Relaxed structures: P63/mmc GaS(0001) on 4H SiC(0001)A

3 cells of GaS(0001) on 4 of SiC(0001)A, with [01-10] along [11-20]; the film is strained by −0.8% and −0.8% in the plane and +0.7% along its normal. The learned potential PET-MAD placed the film on the substrate, for up to three pairs of terminations. DFT then relaxed up to 6 Å on each side of the interface, with the rest of the substrate held and the rest of the film rigid, and the same atoms of each slab alone.

The interface (40 C, 18 Ga, 18 S and 40 Si atoms), relaxed in r2SCAN+rVV10:
116
Lattice="6.1479 0 0 -3.074 5.3243 0 0 0 60.48" pbc="T T F"
C 1.532 0.915 7.417
C 0.015 3.538 7.427
C 3.045 3.537 7.422
Si 1.531 2.664 7.848
Si -1.545 2.845 7.922
Si -2.903 5.225 7.932
Si -0.171 5.233 7.924
C 3.09 0.01 9.832
C 6.129 0.01 9.833
C 4.609 2.639 9.833
C 1.536 2.662 9.838
Si 0.011 1.781 10.439
Si 3.061 1.78 10.44
Si -1.537 4.435 10.442
Si 1.536 4.423 10.439
C 0 1.775 12.335
C 3.074 1.775 12.335
C -1.537 4.437 12.335
C 1.537 4.437 12.335
Si 0 0 12.959
Si 3.074 0 12.959
Si -1.537 2.662 12.959
Si 1.537 2.662 12.959
C 0 0 14.844
C 3.074 0 14.844
C -1.537 2.662 14.844
C 1.537 2.662 14.844
Si 1.537 0.887 15.475
Si 4.611 0.887 15.475
Si 0 3.549 15.475
Si 3.074 3.549 15.475
C 1.537 0.887 17.367
C 4.611 0.887 17.367
C 0 3.549 17.367
C 3.074 3.549 17.367
Si 0 0 17.99
Si 3.074 0 17.99
Si -1.537 2.662 17.99
Si 1.537 2.662 17.99
C 0 0 19.876
C 3.074 0 19.876
C -1.537 2.662 19.876
C 1.537 2.662 19.876
Si 0 1.775 20.506
Si 3.074 1.775 20.506
Si -1.537 4.437 20.506
Si 1.537 4.437 20.506
C 0 1.775 22.398
C 3.074 1.775 22.398
C -1.537 4.437 22.398
C 1.537 4.437 22.398
Si 0 0 23.021
Si 3.074 0 23.021
Si -1.537 2.662 23.021
Si 1.537 2.662 23.021
C 0 0 24.907
C 3.074 0 24.907
C -1.537 2.662 24.907
C 1.537 2.662 24.907
Si 1.537 0.887 25.538
Si 4.611 0.887 25.538
Si 0 3.549 25.538
Si 3.074 3.549 25.538
C 4.62 0.882 27.421
C 0.013 3.541 27.439
C 3.064 3.538 27.432
C 1.541 0.87 27.455
Si 4.612 2.658 28.021
Si 0.026 5.317 28.05
Si 1.538 2.641 28.085
Si 3.065 5.308 28.062
C -1.534 2.665 29.875
C 1.527 2.616 30.034
C 0.055 5.313 29.959
C 3.064 5.299 29.953
Si 3.12 1.78 30.518
Si -1.511 4.434 30.483
Si 1.56 4.392 30.621
Si -0.066 1.753 30.652
C -0.554 1.898 32.391
S -1.476 5.133 32.494
S 3.938 2.091 32.682
S 1.413 4.337 32.851
Ga 0.586 2.3 33.908
Ga 3.356 4.05 33.95
Ga 2.685 0.971 34.216
Ga 0.125 2.433 36.319
Ga 3.258 4.168 36.433
Ga 3.271 0.589 36.483
S 1.192 0.615 37.503
S 4.266 2.389 37.503
S 1.192 4.164 37.503
S 3.242 0.617 40.679
S 0.167 2.392 40.679
S 3.242 4.167 40.679
Ga 1.192 0.617 41.767
Ga 4.266 2.392 41.767
Ga 1.192 4.167 41.767
Ga 1.191 0.614 44.205
Ga 4.265 2.389 44.205
Ga 1.191 4.164 44.205
S 3.241 0.614 45.292
S 0.167 2.389 45.292
S 3.241 4.164 45.292
S 1.189 0.617 48.469
S 4.263 2.391 48.469
S 1.189 4.166 48.469
Ga 3.241 0.616 49.554
Ga 0.167 2.391 49.554
Ga 3.241 4.166 49.554
Ga 3.239 0.615 51.998
Ga 0.165 2.39 51.998
Ga 3.239 4.165 51.998
S 1.19 0.617 53.089
S 4.264 2.391 53.089
S 1.19 4.166 53.089

The strained slab of P63/mmc GaS(0001) alone (18 Ga and 18 S atoms), relaxed in r2SCAN+rVV10:
36
Lattice="6.1479 0 0 -3.074 5.3243 0 0 0 33.6" pbc="T T F"
S 1.452 0.153 6.696
S 4.526 1.928 6.696
S 1.452 3.702 6.696
Ga 3.501 0.152 7.787
Ga 0.427 1.927 7.787
Ga 3.501 3.702 7.787
Ga 3.502 0.154 10.231
Ga 0.428 1.929 10.231
Ga 3.502 3.703 10.231
S 1.451 0.155 11.318
S 4.525 1.929 11.318
S 1.451 3.704 11.318
S 3.5 0.157 14.494
S 0.426 1.932 14.494
S 3.5 3.707 14.494
Ga 1.451 0.157 15.582
Ga 4.525 1.932 15.582
Ga 1.451 3.707 15.582
Ga 1.45 0.154 18.02
Ga 4.523 1.929 18.02
Ga 1.45 3.704 18.02
S 3.499 0.155 19.107
S 0.425 1.929 19.107
S 3.499 3.704 19.107
S 1.448 0.157 22.284
S 4.522 1.931 22.284
S 1.448 3.706 22.284
Ga 3.499 0.157 23.369
Ga 0.425 1.931 23.369
Ga 3.499 3.706 23.369
Ga 3.498 0.156 25.814
Ga 0.424 1.93 25.814
Ga 3.498 3.705 25.814
S 1.449 0.157 26.904
S 4.523 1.931 26.904
S 1.449 3.706 26.904

The interface (40 C, 18 Ga, 18 S and 40 Si atoms), relaxed in r2SCAN+rVV10:
116
Lattice="6.1479 0 0 -3.074 5.3243 0 0 0 60.48" pbc="T T F"
C 0.018 0.01 7.421
C 3.049 0.013 7.426
C 1.536 2.64 7.429
Si 4.608 0.702 7.93
Si 1.532 0.888 7.857
Si 0.149 3.639 7.927
Si 2.921 3.638 7.926
C 1.536 0.887 9.844
C 4.61 0.903 9.839
C -0.016 3.542 9.838
C 3.088 3.54 9.838
Si 0.014 0.008 10.423
Si 3.058 0.009 10.424
Si 1.536 2.645 10.424
Si 4.611 2.661 10.432
C 0 0 12.323
C 3.074 0 12.323
C -1.537 2.662 12.323
C 1.537 2.662 12.323
Si 0 1.775 12.953
Si 3.074 1.775 12.953
Si -1.537 4.437 12.953
Si 1.537 4.437 12.953
C 0 1.775 14.845
C 3.074 1.775 14.845
C -1.537 4.437 14.845
C 1.537 4.437 14.845
Si 0 0 15.468
Si 3.074 0 15.468
Si -1.537 2.662 15.468
Si 1.537 2.662 15.468
C 0 0 17.354
C 3.074 0 17.354
C -1.537 2.662 17.354
C 1.537 2.662 17.354
Si 1.537 0.887 17.985
Si 4.611 0.887 17.985
Si 0 3.549 17.985
Si 3.074 3.549 17.985
C 1.537 0.887 19.877
C 4.611 0.887 19.877
C 0 3.549 19.877
C 3.074 3.549 19.877
Si 0 0 20.5
Si 3.074 0 20.5
Si -1.537 2.662 20.5
Si 1.537 2.662 20.5
C 0 0 22.385
C 3.074 0 22.385
C -1.537 2.662 22.385
C 1.537 2.662 22.385
Si 0 1.775 23.016
Si 3.074 1.775 23.016
Si -1.537 4.437 23.016
Si 1.537 4.437 23.016
C 0 1.775 24.908
C 3.074 1.775 24.908
C -1.537 4.437 24.908
C 1.537 4.437 24.908
Si 0 0 25.531
Si 3.074 0 25.531
Si -1.537 2.662 25.531
Si 1.537 2.662 25.531
C 3.081 0.005 27.424
C 1.54 2.65 27.425
C 4.61 2.655 27.423
C 3.079 5.301 27.429
Si 4.634 0.881 28.043
Si 0.004 3.548 28.021
Si 1.528 0.875 28.057
Si 3.07 3.527 28.076
C 0.006 3.562 29.88
C 1.527 0.867 29.951
C 4.664 0.884 29.959
C 3.062 3.505 30.032
Si 3.099 0.006 30.481
Si -1.49 2.675 30.519
Si 3.097 5.282 30.616
Si 1.469 2.643 30.657
C 0.981 2.769 32.396
S 3.132 0.687 32.495
S -0.676 2.968 32.678
S 2.945 5.218 32.84
Ga 2.118 3.18 33.909
Ga -1.264 4.929 33.945
Ga 4.216 1.857 34.215
Ga 1.657 3.319 36.319
Ga -1.358 5.053 36.431
Ga 4.804 1.474 36.48
S 2.724 1.5 37.502
S -0.349 3.274 37.502
S 2.724 5.049 37.502
S 4.774 1.502 40.678
S 1.7 3.277 40.678
S -1.374 5.052 40.678
Ga 2.725 1.502 41.765
Ga -0.35 3.277 41.765
Ga 2.725 5.052 41.765
Ga 2.723 1.499 44.203
Ga -0.351 3.274 44.203
Ga 2.723 5.049 44.203
S 4.773 1.5 45.291
S 1.699 3.274 45.291
S -1.375 5.049 45.291
S 2.722 1.502 48.468
S -0.352 3.276 48.468
S 2.722 5.051 48.468
Ga 4.773 1.502 49.553
Ga 1.699 3.276 49.553
Ga -1.375 5.051 49.553
Ga 4.771 1.5 51.997
Ga 1.698 3.275 51.997
Ga -1.376 5.05 51.997
S 2.722 1.502 53.088
S -0.352 3.276 53.088
S 2.722 5.051 53.088

The interface (40 C, 18 Ga, 18 S and 40 Si atoms), relaxed in r2SCAN+rVV10:
116
Lattice="6.1479 0 0 -3.074 5.3243 0 0 0 60.48" pbc="T T F"
Si 3.072 1.773 6.887
C 1.629 0.942 7.815
C 4.512 0.941 7.813
C 3.071 3.441 7.81
C -0.004 3.549 7.949
Si 3.071 5.324 8.159
Si -1.455 2.71 8.507
Si 1.448 2.712 8.506
Si -0.003 5.225 8.508
C 3.073 5.324 10.214
C 3.073 0.009 10.386
C 1.545 2.656 10.385
C 4.6 2.656 10.385
Si -0.001 1.761 10.952
Si 3.073 1.773 10.985
Si -1.55 4.443 10.952
Si 1.548 4.443 10.952
C 0 1.775 12.854
C 3.074 1.775 12.854
C -1.537 4.437 12.854
C 1.537 4.437 12.854
Si 0 0 13.478
Si 3.074 0 13.478
Si -1.537 2.662 13.478
Si 1.537 2.662 13.478
C 0 0 15.363
C 3.074 0 15.363
C -1.537 2.662 15.363
C 1.537 2.662 15.363
Si 1.537 0.887 15.994
Si 4.611 0.887 15.994
Si 0 3.549 15.994
Si 3.074 3.549 15.994
C 1.537 0.887 17.886
C 4.611 0.887 17.886
C 0 3.549 17.886
C 3.074 3.549 17.886
Si 0 0 18.509
Si 3.074 0 18.509
Si -1.537 2.662 18.509
Si 1.537 2.662 18.509
C 0 0 20.395
C 3.074 0 20.395
C -1.537 2.662 20.395
C 1.537 2.662 20.395
Si 0 1.775 21.025
Si 3.074 1.775 21.025
Si -1.537 4.437 21.025
Si 1.537 4.437 21.025
C 0 1.775 22.917
C 3.074 1.775 22.917
C -1.537 4.437 22.917
C 1.537 4.437 22.917
Si 0 0 23.54
Si 3.074 0 23.54
Si -1.537 2.662 23.54
Si 1.537 2.662 23.54
C 0 0 25.426
C 3.074 0 25.426
C -1.537 2.662 25.426
C 1.537 2.662 25.426
Si 1.537 0.887 26.06
Si 4.614 0.885 26.053
Si 3.07 3.549 26.053
Si 0.001 3.554 26.054
C 1.537 0.889 27.933
C 4.628 0.888 27.955
C 3.065 3.538 27.954
C -0.006 3.567 27.956
Si -1.537 2.665 28.531
Si 3.094 0.019 28.6
Si 1.514 2.674 28.599
Si 3.078 5.3 28.598
C 3.06 0.078 30.468
C 1.485 2.624 30.467
C -1.535 2.665 30.485
C -3.008 5.3 30.465
Si 0.004 1.715 30.866
Si 3.02 1.811 30.886
Si -1.483 4.473 30.885
S -0.527 0.945 33.403
S 2.614 2.568 33.38
S -0.628 4.383 33.374
Ga 1.509 4.396 34.44
Ga 1.506 0.861 34.545
Ga 4.591 2.641 34.601
Ga 1.531 4.45 36.922
Ga 1.528 0.9 36.969
Ga -1.543 2.677 36.994
S -0.519 0.902 38.047
S 2.555 2.676 38.047
S -0.519 4.451 38.047
S 1.53 0.904 41.223
S -1.544 2.679 41.223
S 1.53 4.454 41.223
Ga -0.519 0.904 42.311
Ga 2.555 2.679 42.311
Ga -0.519 4.454 42.311
Ga -0.52 0.901 44.748
Ga 2.554 2.676 44.748
Ga -0.52 4.451 44.748
S 1.53 0.901 45.836
S -1.544 2.676 45.836
S 1.53 4.451 45.836
S -0.522 0.904 49.013
S 2.552 2.679 49.013
S -0.522 4.453 49.013
Ga 1.529 0.903 50.098
Ga -1.545 2.678 50.098
Ga 1.529 4.453 50.098
Ga 1.528 0.902 52.542
Ga -1.546 2.677 52.542
Ga 1.528 4.452 52.542
S -0.521 0.904 53.633
S 2.553 2.678 53.633
S -0.521 4.453 53.633
